Relaxed structures from a DFT study of Se on W's site in free-standing monolayer WSe2 (2H) under 2% biaxial tension

They can include metastable forms and reference structures, such as a clean host or a free molecule. Learned potentials proposed many of the starting structures, and made any amorphous part.

A slab (Se73W35, charge +2), relaxed in r2SCAN+rVV10:
108
Lattice="20.191 0 0 -10.0955 17.4859 0 0 0 19" pbc="T T F"
Se 16.789 1.96 7.848
Se 0.044 2.176 7.812
Se -1.715 4.921 7.841
Se 1.692 4.968 7.811
Se -3.375 7.787 7.842
Se -0.004 7.804 7.849
Se 3.377 7.791 7.85
Se 6.734 7.773 7.847
Se 13.449 7.771 7.848
Se -5.03 10.667 7.848
Se -1.672 10.686 7.847
Se 1.682 10.69 7.847
Se 6.646 13.537 7.838
Se -6.659 13.55 7.838
Se 8.24 16.343 7.831
Se -4.92 16.469 7.827
Se 3.349 1.921 7.863
Se 6.741 1.942 7.851
Se 10.091 1.949 7.857
Se 13.435 1.953 7.858
Se 5.058 4.856 7.85
Se 8.411 4.858 7.858
Se 11.763 4.864 7.851
Se 15.12 4.871 7.853
Se 10.09 7.774 7.858
Se 5.042 10.673 7.86
Se 8.422 10.687 7.868
Se 11.771 10.684 7.852
Se -3.327 13.581 7.853
Se 0.007 13.595 7.853
Se 3.338 13.59 7.862
Se 10.115 13.645 7.918
Se -8.228 16.437 7.876
Se -1.653 16.51 7.86
Se 1.663 16.515 7.855
Se 4.976 16.505 7.855
W 6.771 0.002 9.507
W 10.102 0.008 9.508
W 13.421 0.004 9.505
Se 19.488 0.406 9.499
W 5.052 2.904 9.488
W 8.411 2.913 9.502
W 11.763 2.928 9.503
W 15.114 2.931 9.5
W -1.727 3.009 9.494
W 1.715 3.083 9.483
W 3.372 5.849 9.49
W 6.729 5.838 9.497
W 10.091 5.831 9.5
W 13.441 5.835 9.498
W -0.006 5.866 9.49
W 16.803 5.86 9.495
W 5.058 8.737 9.5
W 8.404 8.739 9.503
W 11.778 8.746 9.499
W 15.139 8.734 9.493
W -1.692 8.753 9.495
W 1.688 8.759 9.496
W -3.345 11.641 9.498
W 3.353 11.644 9.504
W 6.716 11.641 9.511
W 13.479 11.621 9.494
W 0.006 11.654 9.501
W 10.107 11.659 9.514
W -8.256 14.508 9.547
W -4.999 14.544 9.501
W 8.282 14.46 9.517
W -1.659 14.562 9.504
W 1.669 14.574 9.506
W 5.013 14.558 9.51
W -6.596 17.381 9.455
W 6.626 17.477 9.505
Se 3.336 1.904 11.083
Se 6.729 1.95 11.149
Se 13.437 1.956 11.148
Se 5.051 4.849 11.133
Se -1.71 4.923 11.145
Se 8.408 4.861 11.143
Se 11.765 4.867 11.15
Se 15.122 4.874 11.143
Se -3.375 7.788 11.146
Se -0.004 7.799 11.138
Se 3.373 7.783 11.14
Se 10.093 7.772 11.143
Se 13.453 7.772 11.144
Se -5.029 10.662 11.142
Se -1.674 10.682 11.148
Se -3.329 13.577 11.149
Se 10.106 13.626 11.138
Se -8.253 16.393 11.127
Se 10.09 1.953 11.153
Se 16.793 1.966 11.151
Se 0.062 2.177 11.168
Se 1.695 4.962 11.162
Se 6.731 7.768 11.153
Se 1.678 10.684 11.153
Se 5.036 10.666 11.15
Se 8.419 10.678 11.151
Se 11.784 10.677 11.15
Se -6.627 13.512 11.175
Se 6.64 13.536 11.189
Se 0.005 13.59 11.154
Se 3.335 13.587 11.152
Se 8.233 16.361 11.187
Se -4.969 16.478 11.165
Se -1.657 16.509 11.153
Se 1.664 16.515 11.159
Se 4.977 16.511 11.158

A slab (Se73W35, charge +2, net moment 2 μB), relaxed in r2SCAN+rVV10:
108
Lattice="20.191 0 0 -10.0955 17.4859 0 0 0 19" pbc="T T F"
Se 0.06 2.184 7.825
Se -1.71 4.93 7.843
Se 1.7 4.968 7.833
Se -3.375 7.789 7.849
Se 6.733 7.769 7.85
Se -1.678 10.687 7.849
Se 1.676 10.689 7.849
Se -6.651 13.532 7.823
Se 6.643 13.528 7.833
Se 0 13.594 7.85
Se 8.233 16.34 7.825
Se -4.95 16.478 7.823
Se 1.662 16.513 7.85
Se 4.97 16.5 7.844
Se 3.37 1.94 7.876
Se 6.745 1.949 7.855
Se 10.095 1.949 7.852
Se 13.44 1.951 7.855
Se 16.793 1.96 7.855
Se 5.061 4.864 7.857
Se 8.415 4.86 7.855
Se 11.769 4.861 7.852
Se 15.125 4.87 7.855
Se -0.005 7.805 7.854
Se 3.374 7.793 7.852
Se 10.094 7.767 7.855
Se 13.454 7.767 7.852
Se -5.034 10.664 7.851
Se 5.032 10.666 7.852
Se 8.413 10.67 7.857
Se 11.779 10.668 7.855
Se -3.336 13.582 7.856
Se 3.333 13.587 7.855
Se 10.099 13.595 7.876
Se -1.658 16.512 7.852
Se -8.306 16.452 8.015
W 6.767 -0.002 9.5
W 10.099 0.008 9.501
W 13.422 0.001 9.501
Se 19.425 0.442 9.501
W 5.061 2.918 9.5
W 8.42 2.917 9.5
W 11.767 2.923 9.501
W 15.115 2.93 9.501
W -1.718 3.027 9.501
W 1.73 3.075 9.5
W 6.736 5.836 9.5
W 10.094 5.829 9.5
W 13.447 5.832 9.501
W -0.008 5.871 9.5
W 3.381 5.863 9.5
W 16.805 5.86 9.5
W 5.054 8.739 9.5
W 8.408 8.733 9.5
W 11.779 8.734 9.5
W 15.137 8.734 9.5
W -1.692 8.757 9.5
W 1.686 8.76 9.5
W -6.711 11.624 9.5
W -3.354 11.641 9.5
W 3.351 11.645 9.501
W 6.708 11.625 9.501
W 10.098 11.643 9.5
W -0.001 11.657 9.5
W -8.287 14.439 9.5
W 8.297 14.45 9.501
W -5.015 14.552 9.5
W -1.663 14.569 9.5
W 1.665 14.571 9.501
W 5.006 14.555 9.501
W -6.554 17.441 9.499
W 6.614 17.458 9.501
Se -8.309 16.453 10.98
Se 3.371 1.94 11.124
Se 6.745 1.949 11.146
Se 10.095 1.949 11.149
Se 13.44 1.951 11.147
Se 16.793 1.961 11.147
Se 5.061 4.864 11.144
Se 8.415 4.86 11.145
Se 11.769 4.862 11.149
Se 15.125 4.87 11.146
Se -0.005 7.805 11.146
Se 3.374 7.793 11.149
Se 10.094 7.767 11.145
Se 13.454 7.767 11.149
Se -5.034 10.664 11.149
Se 5.032 10.666 11.149
Se 8.413 10.67 11.144
Se 11.78 10.668 11.146
Se -3.336 13.582 11.144
Se 3.333 13.587 11.147
Se 10.1 13.595 11.125
Se -1.658 16.512 11.149
Se 0.06 2.185 11.176
Se -1.71 4.931 11.158
Se 1.7 4.968 11.168
Se -3.375 7.789 11.151
Se 6.733 7.769 11.151
Se -1.679 10.687 11.151
Se 1.675 10.689 11.151
Se -6.651 13.532 11.176
Se 6.643 13.528 11.168
Se 0 13.594 11.151
Se 8.233 16.34 11.177
Se -4.95 16.478 11.176
Se 1.662 16.512 11.152
Se 4.969 16.5 11.158

A slab (Se73W35), relaxed in r2SCAN+rVV10:
108
Lattice="20.191 0 0 -10.0955 17.4859 0 0 0 19" pbc="T T F"
Se -6.67 13.542 7.841
Se 6.671 13.543 7.841
Se -8.177 16.45 7.824
Se -4.948 16.481 7.847
Se -1.656 16.507 7.849
Se 1.656 16.507 7.849
Se 4.948 16.481 7.847
Se 8.176 16.451 7.823
Se 6.736 1.945 7.86
Se 10.095 1.946 7.856
Se 13.455 1.945 7.86
Se 3.348 1.951 7.881
Se 16.843 1.951 7.881
Se 0 2.074 7.881
Se -1.696 4.932 7.852
Se 1.696 4.932 7.852
Se 5.05 4.862 7.858
Se 8.414 4.856 7.857
Se 11.777 4.856 7.857
Se 15.141 4.862 7.857
Se -3.368 7.792 7.85
Se 0 7.802 7.851
Se 3.368 7.792 7.85
Se 6.731 7.765 7.857
Se 10.096 7.764 7.857
Se 13.46 7.765 7.857
Se -5.033 10.669 7.853
Se -1.676 10.686 7.852
Se 1.676 10.686 7.852
Se 5.034 10.669 7.853
Se 8.411 10.672 7.858
Se 11.78 10.672 7.858
Se -3.335 13.579 7.853
Se 0 13.592 7.853
Se 3.335 13.579 7.853
Se 10.096 13.588 7.87
W 10.095 -0.001 9.5
W 5.048 2.919 9.5
W 8.416 2.915 9.5
W 11.775 2.915 9.5
W 15.144 2.919 9.5
W -1.659 3.006 9.5
W 1.659 3.006 9.5
W 6.733 5.826 9.5
W 10.095 5.825 9.5
W 13.458 5.826 9.5
W -3.382 5.87 9.5
W 0 5.881 9.5
W 3.382 5.87 9.5
W -5.047 8.741 9.5
W 5.047 8.741 9.5
W 8.412 8.734 9.5
W 11.779 8.734 9.5
W -1.684 8.758 9.5
W 1.684 8.758 9.5
W -6.71 11.628 9.5
W -3.351 11.644 9.5
W 3.352 11.644 9.5
W 6.711 11.628 9.5
W 10.096 11.635 9.5
W 0 11.656 9.5
W -8.301 14.507 9.5
W -5.006 14.536 9.5
W 5.006 14.536 9.5
W 8.302 14.508 9.5
W -1.667 14.566 9.5
W 1.667 14.566 9.5
Se 10.095 16.6 9.5
W -6.591 17.463 9.5
W -3.313 17.478 9.5
W 3.313 17.478 9.5
W 6.591 17.463 9.5
Se 6.736 1.945 11.14
Se 10.096 1.946 11.143
Se 13.455 1.945 11.14
Se 3.349 1.951 11.12
Se 16.843 1.951 11.12
Se 0 2.076 11.121
Se -1.696 4.932 11.148
Se 1.696 4.932 11.148
Se 5.05 4.862 11.142
Se 8.415 4.856 11.143
Se 11.777 4.856 11.143
Se 15.141 4.862 11.142
Se -3.368 7.792 11.149
Se 0 7.802 11.149
Se 3.368 7.792 11.15
Se 6.731 7.765 11.143
Se 10.096 7.764 11.143
Se 13.46 7.765 11.143
Se -5.033 10.669 11.146
Se -1.676 10.686 11.148
Se 1.676 10.686 11.148
Se 5.034 10.669 11.147
Se 8.411 10.672 11.142
Se 11.78 10.672 11.142
Se -3.335 13.579 11.147
Se 0 13.592 11.147
Se 3.335 13.579 11.147
Se 10.096 13.588 11.131
Se -6.67 13.542 11.159
Se 6.671 13.543 11.159
Se -8.176 16.451 11.177
Se -4.948 16.481 11.153
Se -1.655 16.507 11.15
Se 1.656 16.507 11.15
Se 4.947 16.481 11.153
Se 8.176 16.451 11.177

A slab (Se73W35, net moment 2 μB), relaxed in r2SCAN+rVV10:
108
Lattice="20.191 0 0 -10.0955 17.4859 0 0 0 19" pbc="T T F"
Se 0 2.117 7.848
Se -1.694 4.943 7.844
Se 1.694 4.942 7.845
Se -8.209 16.445 7.803
Se 8.21 16.444 7.802
Se -4.963 16.474 7.828
Se 4.963 16.474 7.827
Se 3.33 1.946 7.89
Se 6.729 1.94 7.859
Se 10.096 1.941 7.855
Se 13.462 1.94 7.859
Se 16.861 1.946 7.888
Se 8.413 4.85 7.859
Se 11.779 4.85 7.858
Se 5.048 4.857 7.858
Se 15.143 4.857 7.857
Se -3.37 7.794 7.853
Se 0 7.808 7.853
Se 3.371 7.794 7.853
Se 6.732 7.762 7.857
Se 10.096 7.758 7.856
Se 13.459 7.762 7.856
Se -5.037 10.671 7.852
Se -1.678 10.691 7.852
Se 1.678 10.691 7.852
Se 5.037 10.671 7.852
Se 8.411 10.666 7.857
Se 11.779 10.666 7.857
Se -6.687 13.549 7.852
Se 6.687 13.548 7.852
Se -3.342 13.581 7.855
Se 0 13.596 7.852
Se 3.342 13.581 7.854
Se 10.095 13.576 7.859
Se -1.664 16.509 7.854
Se 1.664 16.509 7.854
W 10.096 -0.001 9.5
W 5.046 2.915 9.5
W 8.415 2.907 9.5
W 11.777 2.907 9.5
W 15.146 2.915 9.5
W -1.659 3.037 9.499
W 1.66 3.037 9.501
W 6.73 5.824 9.5
W 10.096 5.819 9.5
W 13.461 5.824 9.5
W -3.379 5.867 9.5
W 0 5.883 9.5
W 3.38 5.867 9.5
W 5.052 8.743 9.5
W 8.414 8.728 9.5
W 11.777 8.728 9.5
W 15.14 8.743 9.5
W -1.686 8.763 9.5
W 1.686 8.762 9.5
W -3.357 11.646 9.5
W 3.357 11.645 9.5
W 6.714 11.624 9.5
W 10.095 11.633 9.5
W 13.476 11.625 9.5
W 0 11.66 9.5
W -8.343 14.505 9.5
W -5.014 14.546 9.5
W 5.014 14.546 9.5
W 8.342 14.505 9.5
W -1.67 14.565 9.5
W 1.67 14.565 9.5
Se 10.096 16.691 9.5
W -6.579 17.439 9.501
W 6.581 17.439 9.5
W -3.338 17.473 9.5
W 3.338 17.473 9.5
Se 3.331 1.947 11.112
Se 6.73 1.94 11.141
Se 10.096 1.941 11.144
Se 13.462 1.94 11.14
Se 16.861 1.947 11.11
Se 8.413 4.85 11.141
Se 11.779 4.85 11.141
Se 5.048 4.857 11.143
Se 15.143 4.857 11.142
Se -3.37 7.794 11.147
Se 0 7.808 11.147
Se 3.37 7.794 11.147
Se 6.732 7.762 11.144
Se 10.096 7.757 11.144
Se 13.459 7.762 11.144
Se -5.037 10.671 11.148
Se -1.678 10.691 11.148
Se 1.678 10.691 11.148
Se 5.037 10.671 11.148
Se 8.411 10.666 11.143
Se 11.779 10.666 11.143
Se -6.687 13.549 11.148
Se 6.687 13.548 11.148
Se -3.342 13.581 11.145
Se 0 13.596 11.148
Se 3.342 13.581 11.145
Se 10.095 13.576 11.141
Se -1.664 16.508 11.146
Se 1.665 16.508 11.145
Se 0.001 2.115 11.151
Se -1.693 4.942 11.155
Se 1.694 4.943 11.156
Se -8.209 16.445 11.198
Se 8.21 16.445 11.198
Se -4.963 16.474 11.173
Se 4.963 16.474 11.172

A slab (Se73W35, charge +1, net moment 1 μB), relaxed in r2SCAN+rVV10:
108
Lattice="20.191 0 0 -10.0955 17.4859 0 0 0 19" pbc="T T F"
Se -1.697 4.95 7.843
Se 1.698 4.949 7.844
Se -6.684 13.542 7.848
Se 6.684 13.54 7.848
Se -8.189 16.444 7.826
Se 8.186 16.44 7.821
Se -4.952 16.474 7.835
Se 4.95 16.472 7.834
Se 3.338 1.941 7.889
Se 6.732 1.945 7.86
Se 10.096 1.943 7.853
Se 13.46 1.945 7.86
Se 16.856 1.939 7.888
Se 0.001 2.114 7.869
Se 5.051 4.858 7.855
Se 8.414 4.851 7.858
Se 11.778 4.851 7.858
Se 15.142 4.858 7.855
Se -3.372 7.794 7.853
Se 0 7.808 7.852
Se 3.372 7.794 7.853
Se 6.733 7.76 7.856
Se 10.096 7.756 7.855
Se 13.459 7.76 7.856
Se -5.037 10.668 7.851
Se -1.678 10.69 7.852
Se 1.678 10.69 7.852
Se 5.037 10.667 7.851
Se 8.411 10.66 7.857
Se 11.78 10.661 7.857
Se -3.341 13.579 7.856
Se 0 13.594 7.851
Se 3.34 13.578 7.855
Se 10.096 13.566 7.856
Se -1.661 16.509 7.854
Se 1.66 16.509 7.854
W 10.095 0.003 9.501
W 5.045 2.919 9.502
W 8.418 2.909 9.501
W 11.774 2.908 9.501
W 15.148 2.918 9.5
W -1.651 3.042 9.5
W 1.655 3.042 9.502
W 6.731 5.822 9.501
W 10.096 5.82 9.501
W 13.462 5.822 9.501
W -3.384 5.866 9.501
W 0 5.884 9.501
W 3.385 5.867 9.501
W 5.053 8.741 9.501
W 8.415 8.724 9.501
W 11.777 8.724 9.501
W 15.138 8.742 9.501
W -1.685 8.762 9.501
W 1.685 8.761 9.501
W -3.358 11.643 9.501
W 3.358 11.643 9.501
W 6.714 11.621 9.501
W 10.095 11.625 9.501
W 13.477 11.622 9.501
W 0 11.66 9.501
W -8.339 14.49 9.502
W -5.015 14.543 9.502
W 5.014 14.542 9.5
W 8.339 14.489 9.501
W -1.668 14.565 9.501
W 1.668 14.565 9.501
Se 10.093 16.662 9.501
W -6.58 17.44 9.502
W 6.581 17.437 9.5
W -3.331 17.478 9.502
W 3.331 17.478 9.501
Se 3.338 1.942 11.115
Se 6.733 1.946 11.143
Se 10.096 1.943 11.149
Se 13.46 1.945 11.142
Se 16.856 1.939 11.112
Se 0.002 2.115 11.134
Se 5.051 4.859 11.147
Se 8.414 4.851 11.144
Se 11.778 4.851 11.144
Se 15.141 4.857 11.147
Se -3.372 7.794 11.149
Se 0 7.808 11.149
Se 3.372 7.794 11.149
Se 6.733 7.76 11.146
Se 10.096 7.756 11.147
Se 13.459 7.76 11.146
Se -1.678 10.69 11.15
Se 1.678 10.69 11.15
Se 8.411 10.66 11.145
Se 11.78 10.66 11.145
Se -3.34 13.579 11.147
Se 3.34 13.578 11.146
Se 10.095 13.566 11.146
Se -1.661 16.509 11.148
Se 1.661 16.509 11.148
Se -1.697 4.949 11.158
Se 1.698 4.95 11.158
Se -5.037 10.668 11.151
Se 5.037 10.667 11.15
Se -6.684 13.541 11.155
Se 6.684 13.54 11.154
Se 0 13.594 11.151
Se -8.189 16.443 11.179
Se 8.188 16.441 11.179
Se -4.951 16.473 11.169
Se 4.95 16.473 11.167

A slab (Se73W35, charge +1, net moment 3 μB), relaxed in r2SCAN+rVV10:
108
Lattice="20.191 0 0 -10.0955 17.4859 0 0 0 19" pbc="T T F"
Se -1.695 4.945 7.823
Se 1.695 4.945 7.824
Se -6.683 13.543 7.849
Se 6.684 13.544 7.849
Se -8.192 16.444 7.804
Se 8.192 16.445 7.803
Se -4.959 16.477 7.833
Se 4.959 16.477 7.834
Se 6.743 1.944 7.857
Se 10.096 1.942 7.855
Se 13.448 1.944 7.858
Se 3.37 1.954 7.875
Se 16.821 1.953 7.876
Se 5.058 4.866 7.859
Se 8.416 4.855 7.857
Se 11.775 4.855 7.857
Se 15.133 4.866 7.859
Se -3.374 7.789 7.853
Se 0 7.799 7.859
Se 3.374 7.79 7.853
Se 6.736 7.767 7.854
Se 10.096 7.761 7.855
Se 13.456 7.767 7.854
Se -5.036 10.668 7.852
Se -1.678 10.686 7.852
Se 1.678 10.687 7.852
Se 5.036 10.669 7.852
Se 8.411 10.666 7.856
Se 11.78 10.666 7.856
Se -3.341 13.579 7.855
Se 0 13.592 7.852
Se 3.341 13.58 7.855
Se 10.096 13.571 7.857
Se -1.662 16.508 7.854
Se 1.662 16.508 7.854
Se 0 2.052 7.995
W 10.095 0 9.501
W 5.063 2.921 9.5
W 8.42 2.913 9.501
W 11.771 2.913 9.501
W 15.128 2.921 9.501
W -1.74 3.077 9.5
W 1.74 3.077 9.5
W 6.737 5.832 9.501
W 10.096 5.824 9.501
W 13.454 5.832 9.501
W -3.374 5.858 9.501
W 0 5.858 9.5
W 3.374 5.859 9.5
W 5.054 8.74 9.501
W 8.415 8.73 9.501
W 11.776 8.73 9.501
W 15.137 8.74 9.501
W -1.691 8.758 9.501
W 1.691 8.758 9.501
W -3.356 11.642 9.501
W 3.356 11.643 9.501
W 6.713 11.622 9.5
W 10.095 11.63 9.5
W 13.478 11.622 9.501
W 0 11.655 9.501
W -8.336 14.497 9.5
W -5.015 14.544 9.501
W 5.014 14.544 9.501
W 8.337 14.499 9.5
W -1.669 14.564 9.501
W 1.669 14.564 9.501
Se 10.097 16.631 9.501
W -6.577 17.458 9.5
W -3.332 17.477 9.501
W 3.332 17.477 9.501
W 6.578 17.457 9.5
Se 0 2.05 11.003
Se 6.743 1.944 11.144
Se 10.095 1.942 11.147
Se 13.448 1.944 11.145
Se 3.37 1.954 11.125
Se 16.822 1.954 11.125
Se 5.058 4.866 11.142
Se 8.416 4.855 11.145
Se 11.775 4.855 11.144
Se 15.133 4.866 11.142
Se -3.374 7.789 11.148
Se 0 7.799 11.142
Se 3.374 7.79 11.148
Se 6.736 7.767 11.147
Se 10.096 7.761 11.146
Se 13.456 7.767 11.147
Se -5.036 10.668 11.15
Se -1.678 10.686 11.15
Se 1.678 10.687 11.15
Se 5.036 10.669 11.15
Se 8.411 10.666 11.145
Se 11.78 10.666 11.145
Se -3.341 13.579 11.146
Se 0 13.592 11.149
Se 3.341 13.579 11.147
Se 10.096 13.571 11.143
Se -1.662 16.508 11.148
Se 1.662 16.508 11.148
Se -1.694 4.944 11.177
Se 1.695 4.944 11.177
Se -6.684 13.543 11.152
Se 6.685 13.544 11.151
Se -8.192 16.444 11.197
Se 8.194 16.445 11.197
Se -4.96 16.477 11.169
Se 4.96 16.477 11.169

A slab (Se73W35, charge +1, net moment 1 μB), relaxed in HSE06:
108
Lattice="20.1177 0 0 -10.0589 17.4225 0 0 0 19" pbc="T T F"
Se -1.692 4.937 7.845
Se 1.69 4.936 7.845
Se -6.658 13.49 7.849
Se -8.162 16.377 7.831
Se -4.933 16.413 7.836
Se 4.932 16.413 7.837
Se 8.162 16.38 7.833
Se 3.325 1.933 7.892
Se 6.707 1.938 7.862
Se 10.058 1.937 7.856
Se 13.41 1.939 7.863
Se 16.791 1.933 7.893
Se -0.002 2.116 7.873
Se 5.031 4.843 7.856
Se 8.383 4.834 7.86
Se 11.734 4.834 7.86
Se 15.085 4.843 7.857
Se 6.707 7.733 7.858
Se 10.058 7.728 7.857
Se 13.41 7.732 7.859
Se -3.36 7.768 7.855
Se 0 7.784 7.853
Se 3.359 7.769 7.854
Se -5.018 10.63 7.853
Se 5.018 10.631 7.853
Se 8.379 10.621 7.86
Se 11.738 10.621 7.86
Se -1.672 10.653 7.854
Se 1.672 10.653 7.854
Se -3.328 13.53 7.858
Se 0 13.546 7.854
Se 3.328 13.531 7.858
Se 6.659 13.492 7.85
Se 10.059 13.513 7.858
Se -1.654 16.45 7.856
Se 1.654 16.45 7.856
W 10.058 0.003 9.5
W 5.027 2.911 9.499
W 8.386 2.899 9.5
W 11.73 2.899 9.5
W 15.09 2.912 9.5
W -1.651 3.04 9.5
W 1.65 3.038 9.5
W -3.373 5.848 9.5
W 3.372 5.848 9.499
W 6.705 5.802 9.499
W 10.058 5.8 9.5
W 13.411 5.802 9.5
W -0.001 5.869 9.499
W -1.679 8.732 9.5
W 1.679 8.732 9.499
W 5.034 8.712 9.499
W 8.383 8.693 9.5
W 11.734 8.692 9.5
W 15.083 8.711 9.5
W -3.346 11.602 9.5
W 0 11.619 9.5
W 3.346 11.602 9.5
W 6.688 11.58 9.5
W 10.059 11.582 9.5
W 13.429 11.579 9.5
W -8.308 14.432 9.5
W 8.311 14.433 9.5
W -4.997 14.49 9.5
W -1.662 14.513 9.5
W 1.662 14.513 9.5
W 4.997 14.491 9.501
Se 10.062 16.598 9.5
W -6.557 17.37 9.5
W -3.319 17.413 9.5
W 3.318 17.414 9.501
W 6.556 17.371 9.501
Se 3.325 1.933 11.106
Se 6.707 1.939 11.137
Se 10.058 1.937 11.144
Se 13.41 1.939 11.138
Se 16.792 1.934 11.107
Se -0.001 2.117 11.127
Se 5.031 4.843 11.142
Se 8.382 4.834 11.139
Se 11.734 4.834 11.14
Se 15.085 4.843 11.143
Se 6.707 7.733 11.141
Se 10.058 7.728 11.142
Se 13.41 7.733 11.141
Se -3.36 7.768 11.145
Se 0 7.783 11.146
Se 3.359 7.768 11.144
Se -5.018 10.63 11.147
Se 5.018 10.63 11.146
Se 8.379 10.621 11.14
Se 11.738 10.62 11.14
Se -1.672 10.652 11.145
Se 1.672 10.653 11.145
Se -3.328 13.53 11.142
Se 0 13.546 11.146
Se 3.328 13.53 11.143
Se 10.059 13.513 11.143
Se -1.655 16.45 11.144
Se 1.654 16.45 11.145
Se -1.692 4.937 11.155
Se 1.69 4.937 11.154
Se -6.658 13.49 11.151
Se 6.659 13.492 11.151
Se -8.161 16.377 11.169
Se -4.933 16.413 11.163
Se 4.932 16.413 11.165
Se 8.163 16.38 11.168

A slab (Se73W35, charge +1, net moment 3 μB), relaxed in HSE06:
108
Lattice="20.1177 0 0 -10.0589 17.4225 0 0 0 19" pbc="T T F"
Se -1.689 4.93 7.824
Se 1.689 4.93 7.824
Se -8.171 16.379 7.81
Se -4.944 16.417 7.834
Se 4.944 16.417 7.835
Se 8.171 16.379 7.81
Se 3.359 1.948 7.879
Se 6.72 1.936 7.858
Se 10.059 1.934 7.856
Se 13.399 1.936 7.859
Se 16.759 1.947 7.88
Se 5.039 4.85 7.86
Se 8.386 4.837 7.858
Se 11.732 4.837 7.858
Se 15.079 4.849 7.861
Se 6.711 7.738 7.855
Se 10.059 7.732 7.856
Se 13.407 7.738 7.855
Se -3.361 7.764 7.853
Se 0 7.772 7.861
Se 3.361 7.764 7.853
Se -5.017 10.63 7.853
Se -1.672 10.649 7.853
Se 1.672 10.649 7.853
Se 5.017 10.63 7.853
Se 8.38 10.625 7.858
Se 11.738 10.625 7.858
Se -6.66 13.493 7.85
Se -3.33 13.531 7.856
Se 0 13.543 7.854
Se 3.33 13.531 7.857
Se 6.66 13.493 7.851
Se 10.059 13.515 7.858
Se -1.656 16.447 7.855
Se 1.657 16.447 7.855
Se 0 2.04 8.007
W 10.059 -0.001 9.499
W 5.048 2.911 9.498
W 8.389 2.902 9.498
W 11.729 2.902 9.499
W 15.07 2.911 9.499
W -1.736 3.072 9.499
W 1.737 3.072 9.498
W -3.361 5.841 9.498
W 0 5.838 9.498
W 3.361 5.841 9.498
W 6.713 5.811 9.498
W 10.059 5.802 9.498
W 13.405 5.811 9.498
W -1.685 8.727 9.498
W 1.685 8.727 9.498
W 5.036 8.709 9.498
W 8.384 8.697 9.498
W 11.734 8.697 9.498
W 15.082 8.709 9.498
W -3.344 11.601 9.498
W 0 11.613 9.498
W 3.344 11.601 9.499
W 6.688 11.579 9.499
W 10.059 11.584 9.499
W 13.429 11.58 9.499
W -8.309 14.437 9.499
W 8.309 14.437 9.5
W -4.999 14.492 9.499
W -1.664 14.511 9.499
W 1.664 14.511 9.499
W 4.999 14.492 9.5
Se 10.059 16.565 9.5
W -6.556 17.391 9.499
W -3.32 17.413 9.498
W 3.32 17.413 9.499
W 6.557 17.391 9.5
Se 0 2.04 10.99
Se 3.359 1.948 11.118
Se 6.719 1.936 11.138
Se 10.059 1.935 11.141
Se 13.398 1.936 11.139
Se 16.759 1.948 11.119
Se 5.039 4.85 11.136
Se 8.386 4.837 11.139
Se 11.732 4.837 11.139
Se 15.079 4.85 11.136
Se 6.71 7.738 11.141
Se 10.059 7.732 11.14
Se 13.407 7.738 11.142
Se -3.361 7.764 11.143
Se 0 7.772 11.136
Se 3.361 7.764 11.143
Se -5.017 10.63 11.144
Se -1.672 10.649 11.144
Se 1.672 10.649 11.144
Se 5.017 10.629 11.144
Se 8.38 10.624 11.14
Se 11.738 10.625 11.14
Se -6.66 13.493 11.148
Se -3.33 13.531 11.141
Se 0 13.543 11.143
Se 3.33 13.531 11.141
Se 6.66 13.492 11.148
Se 10.059 13.514 11.141
Se -1.657 16.447 11.143
Se 1.656 16.447 11.143
Se -1.689 4.93 11.173
Se 1.689 4.93 11.173
Se -8.17 16.379 11.189
Se -4.944 16.417 11.163
Se 4.944 16.417 11.164
Se 8.171 16.378 11.19
